Relaxed crystal structures

CoNi (P63/mmc), relaxed in PBE:
{"group": "P6_3/mmc", "cell": {"a": 2.484, "c": 8.16}, "sites": [["Ni", "2a", 0, 0, 0], ["Co", "2c", "1/3", "2/3", 0.25]]}

CoPt (P63/mmc), relaxed in PBE:
{"group": "P6_3/mmc", "cell": {"a": 2.707, "c": 8.601}, "sites": [["Pt", "2a", 0, 0, 0], ["Co", "2c", "1/3", "2/3", 0.25]]}

Co (P63/mmc), relaxed in PBE:
{"group": "P6_3/mmc", "cell": {"a": 2.494, "c": 8.09}, "sites": [["Co", "2a", 0, 0, 0], ["Co", "2c", "1/3", "2/3", 0.25]]}

FeH (P63/mmc), relaxed in PBE:
{"group": "P6_3/mmc", "cell": {"a": 2.643, "c": 4.329}, "sites": [["H", "2a", 0, 0, 0], ["Fe", "2c", "1/3", "2/3", 0.25]]}

FeCo (P63/mmc), relaxed in PBE:
{"group": "P6_3/mmc", "cell": {"a": 2.525, "c": 8.229}, "sites": [["Fe", "2a", 0, 0, 0], ["Co", "2c", "1/3", "2/3", 0.25]]}
